Relaxed structures from a DFT study of interstitial F in amorphous In2O3

They can include metastable forms and reference structures, such as a clean host or a free molecule. Learned potentials proposed many of the starting structures, and made any amorphous part.

A periodic cell (FIn72O108, charge -1), relaxed in r2SCAN:
181
Lattice="13.4364 0 0 0 13.4364 0 0 0 13.4364" pbc="T T T"
O 12.62 12.036 0.095
O 1.935 3.801 0.241
O 11.085 4.054 0.217
O 12.352 1.694 0.398
O 8.42 2.145 0.391
In 2.219 9.052 0.402
In 7.333 9.684 0.35
O 6.365 7.683 0.486
In 6.839 3.548 0.629
O 11.036 7.053 0.645
O 0.217 9.464 0.618
O 1.795 7.045 0.821
In 13.248 3.807 1.013
O 8.018 5.345 1.071
O 9.36 13.044 1.07
O 5.548 10.706 1.183
O 10.721 10.452 1.299
In 13.13 7.179 1.385
In 2.692 13.249 1.429
In 10.291 5.339 1.627
O 6.661 0.489 1.664
In 3.694 3.915 1.691
In 10.043 8.564 1.902
O 4.483 5.877 1.962
In 12.737 10.771 2.012
O 8.038 10.391 2.201
O 3.256 1.836 2.29
O 5.709 3.277 2.297
In 6.522 6.537 2.275
In 12.408 0.909 2.428
In 8.669 1.222 2.361
O 2.98 8.952 2.377
O 0.998 0.162 2.502
O 12.526 5.417 2.486
In 6.613 12.069 2.562
O 12.032 8.578 2.708
O 13.42 2.78 2.828
O 10.586 1.861 2.912
O 2.043 4.662 2.912
O 8.562 7.534 2.937
In 4.772 9.698 2.933
In 9.809 11.664 2.852
O 4.283 12.806 2.943
In 2.8 6.607 2.991
O 11.8 12.422 3.044
In 5.22 1.418 3.198
O 9.702 4.721 3.404
O 0.94 7.589 3.449
In 1.677 1.806 3.727
O 5.826 8.077 3.691
O 0.557 10.993 3.712
O 8.386 12.902 3.669
O 7.792 2.2 4.002
O 9.816 9.879 4.05
In 0.227 4.579 4.113
O 6.821 5.579 4.143
In 1.732 9.403 4.132
O 6.102 10.822 4.113
In 7.721 9.245 4.184
In 12.466 7.687 4.543
In 10.281 3.131 4.584
In 8.897 6.177 4.707
O 3.576 10.203 4.792
O 4.716 2.716 4.928
O 5.95 0.244 4.978
O 0.16 0.906 4.974
In 4.545 12.072 5.049
In 6.743 3.694 5.05
O 3.426 6.248 5.11
In 13.1 12.35 5.082
O 1.641 3.259 5.327
In 7.995 0.583 5.421
O 10.791 6.797 5.382
In 5.621 6.784 5.508
O 12.115 3.761 5.558
O 0.044 6.111 5.584
O 7.819 7.731 5.733
O 11.11 12.248 5.723
O 8.801 4.298 5.85
O 12.617 9.382 5.816
In 10.713 10.239 5.841
O 9.808 1.628 6.017
F 7.922 10.378 6.02
In 3.485 4.215 6.061
O 1.843 8.734 6.154
O 3.446 13.347 6.316
In 13.416 2.329 6.502
O 5.56 4.873 6.489
In 5.044 1.29 6.654
In 1.575 6.763 6.849
In 3.846 9.427 6.812
O 6.938 2.373 6.904
In 11.659 5.661 6.993
O 5.124 11.152 7.046
O 8.399 12.881 7.072
O 4.963 7.787 7.219
O 0.196 11.968 7.158
In 10.481 0.007 7.309
In 0.579 9.95 7.407
In 9.025 2.972 7.503
In 8.771 8.224 7.618
O 4.087 2.818 7.747
O 9.92 9.942 7.658
O 12.229 1.169 7.79
O 2.579 5.25 7.835
In 7.134 11.379 7.751
O 10.465 6.988 8.185
O 2.6 10.492 8.195
In 3.589 12.343 8.223
O 0.981 2.802 8.275
In 5.974 3.895 8.317
O 10.714 4.13 8.272
O 13.319 6.144 8.277
O 7.744 6.568 8.324
O 5.304 0.103 8.552
O 1.946 7.974 8.737
O 7.121 9.425 8.697
O 9.714 1.433 8.9
In 13.306 13.138 8.982
O 2.018 0.061 9.121
O 8.026 4.006 9.075
In 6.12 7.514 9.081
O 12.861 9.491 9.059
In 2.757 2.054 9.159
O 11.071 12.317 9.16
In 9.36 5.682 9.332
In 0.825 4.535 9.369
In 10.969 10.221 9.438
O 5.135 5.446 9.49
In 3.259 6.4 9.548
In 11.513 2.535 9.596
O 7.876 11.959 9.688
In 0.127 7.67 9.891
O 4.362 8.162 10.069
O 5.904 2.736 10.203
O 9.446 8.99 10.245
In 2.829 9.578 10.172
In 9.392 13.291 10.232
In 5.731 0.59 10.519
O 12.874 1.183 10.472
O 12.614 4.071 10.541
O 2.688 3.632 10.604
O 3.76 11.451 10.566
O 1.459 6.11 10.655
In 7.762 10.124 10.655
In 8.009 2.985 10.886
O 3.681 1.077 10.952
O 0.443 12.13 10.969
O 6.841 7.235 11.107
O 10.069 3.051 11.213
O 7.791 0.919 11.256
In 5.011 4.361 11.344
O 12.136 7.25 11.3
In 2.399 12.846 11.34
O 9.656 6.057 11.427
O 1.198 9.075 11.371
O 11.3 10.249 11.684
In 11.637 5.259 11.91
In 10.453 8.207 11.918
O 10.574 0.156 11.997
O 3.911 6.051 12.002
O 6.217 9.812 11.968
O 7.041 4.414 12.143
In 13.314 10.471 12.135
In 5.125 7.817 12.151
In 12.996 0.324 12.333
O 5.723 12.971 12.349
In 2.819 2.423 12.372
O 3.692 9.262 12.523
O 8.41 11.339 12.54
In 4.708 11.165 12.627
In 1.911 5.694 12.655
In 7.917 6.44 12.674
O 1.666 0.758 12.888
In 10.405 2.117 13.047
In 10.443 11.739 13.085
O 4.643 3.26 13.154
O 13.307 5.51 13.213
In 7.623 13.34 13.157
O 8.927 8.379 13.319
O 2.812 11.779 13.4

A periodic cell (FIn72O108, charge -1), relaxed in HSE06:
181
Lattice="13.4364 0 0 0 13.4364 0 0 0 13.4364" pbc="T T T"
O 12.59 12.075 0.075
O 1.915 3.81 0.241
O 11.059 4.053 0.199
O 12.322 1.7 0.389
O 8.45 2.15 0.423
In 7.34 9.669 0.357
O 6.375 7.682 0.497
In 2.222 9.01 0.455
In 6.89 3.551 0.641
O 0.278 9.576 0.622
O 11.031 7.018 0.682
O 1.731 7.04 0.817
In 13.235 3.788 1.009
O 8.018 5.361 1.069
O 9.362 13.022 1.07
O 5.556 10.69 1.193
O 10.746 10.44 1.308
In 13.11 7.116 1.413
In 2.771 13.29 1.487
O 6.689 0.45 1.633
In 10.264 5.311 1.617
In 3.693 3.911 1.657
O 4.474 5.88 1.945
In 10.074 8.551 1.896
In 12.756 10.804 2.014
O 5.686 3.272 2.222
O 8.051 10.373 2.199
O 3.288 1.842 2.326
In 6.506 6.528 2.28
In 12.414 0.896 2.396
In 8.679 1.195 2.366
O 3.005 8.93 2.407
O 1.024 0.171 2.475
O 12.545 5.368 2.494
In 6.62 12.053 2.552
O 12.062 8.539 2.704
O 13.42 2.757 2.818
In 9.817 11.652 2.842
O 2.056 4.652 2.908
O 8.607 7.53 2.94
In 4.795 9.681 2.947
O 10.584 1.821 2.951
In 2.826 6.575 3.037
O 11.808 12.428 3.028
O 4.338 12.839 2.973
In 5.302 1.449 3.232
O 9.705 4.673 3.388
O 0.976 7.573 3.484
In 1.685 1.814 3.714
O 5.867 8.076 3.69
O 0.542 10.968 3.749
O 8.396 12.885 3.662
O 7.614 2.124 3.944
In 0.255 4.566 4.117
O 6.835 5.563 4.135
O 9.823 9.901 4.074
O 6.112 10.817 4.103
In 7.75 9.227 4.177
In 1.746 9.393 4.15
In 12.486 7.663 4.548
In 10.347 3.127 4.589
In 8.917 6.151 4.679
O 3.585 10.206 4.8
O 4.747 2.729 4.943
O 5.948 0.227 5.04
O 0.243 0.886 4.998
In 6.759 3.692 5.08
O 3.53 6.221 5.066
In 4.565 12.069 5.061
In 13.142 12.357 5.11
O 1.665 3.264 5.312
O 10.824 6.722 5.346
In 7.984 0.559 5.404
O 12.151 3.732 5.545
In 5.658 6.778 5.519
O 0.057 6.092 5.595
O 7.853 7.693 5.719
O 11.162 12.235 5.737
O 8.807 4.26 5.811
O 12.625 9.33 5.839
In 10.758 10.237 5.845
O 9.769 1.625 5.984
F 7.863 10.309 6.05
In 3.505 4.24 6.053
O 1.86 8.721 6.172
O 3.46 13.337 6.324
In 0.01 2.319 6.495
O 5.586 4.879 6.507
In 5.037 1.296 6.667
In 3.864 9.436 6.811
O 6.93 2.384 6.927
In 1.505 6.778 6.915
In 11.649 5.661 7.003
O 8.417 12.847 7.034
O 5.129 11.161 7.062
O 5.003 7.82 7.209
O 0.212 11.942 7.174
In 10.48 0.012 7.283
In 0.591 9.934 7.422
In 9.003 2.967 7.485
In 8.742 8.229 7.609
O 9.933 9.906 7.635
O 4.074 2.827 7.742
O 12.233 1.156 7.753
O 2.589 5.293 7.812
In 7.136 11.379 7.753
O 10.692 4.123 8.24
O 10.419 6.964 8.152
O 2.62 10.488 8.194
In 3.579 12.355 8.222
O 0.963 2.833 8.257
In 5.949 3.902 8.331
O 13.294 6.138 8.303
O 7.718 6.613 8.376
O 5.274 0.126 8.575
O 7.11 9.445 8.735
O 1.91 7.981 8.757
O 9.711 1.433 8.862
O 12.832 9.472 9.038
In 13.299 13.148 8.974
O 2.007 0.08 9.106
In 2.732 2.065 9.133
O 8.018 4.013 9.061
In 6.093 7.548 9.113
O 11.057 12.321 9.137
In 9.334 5.684 9.318
In 0.793 4.526 9.405
In 10.96 10.24 9.416
O 5.096 5.445 9.504
In 11.481 2.546 9.572
In 3.231 6.4 9.558
O 7.907 11.974 9.668
In 0.114 7.688 9.923
O 4.322 8.162 10.091
O 5.895 2.775 10.217
In 2.813 9.596 10.17
In 9.394 13.319 10.215
O 9.437 9.046 10.251
O 12.789 1.168 10.446
In 5.71 0.631 10.528
O 12.555 4.086 10.527
O 2.56 3.624 10.561
O 3.726 11.449 10.592
O 1.44 6.121 10.666
In 7.757 10.18 10.668
O 3.672 1.111 10.933
In 7.994 2.991 10.867
O 0.456 12.156 10.971
O 6.755 7.156 11.143
O 7.781 0.938 11.248
O 10.04 3.031 11.191
O 12.114 7.254 11.312
In 5.061 4.426 11.377
O 9.639 6.069 11.407
O 1.182 9.108 11.351
In 2.408 12.883 11.355
O 11.317 10.255 11.683
In 11.616 5.271 11.915
In 10.442 8.236 11.883
O 10.519 0.152 11.996
O 3.881 6.062 12.023
O 6.224 9.8 11.977
In 13.322 10.51 12.139
O 7.066 4.396 12.167
In 5.094 7.829 12.184
In 12.993 0.348 12.312
In 2.783 2.465 12.323
O 5.765 12.946 12.302
O 3.685 9.283 12.591
In 4.722 11.174 12.63
O 8.415 11.325 12.551
In 1.885 5.691 12.66
In 7.92 6.457 12.677
O 1.607 0.83 12.803
In 10.393 2.118 13.017
O 4.591 3.29 13.104
In 10.447 11.736 13.087
In 7.639 13.329 13.139
O 13.285 5.481 13.21
O 8.942 8.371 13.304
O 2.906 11.945 13.389
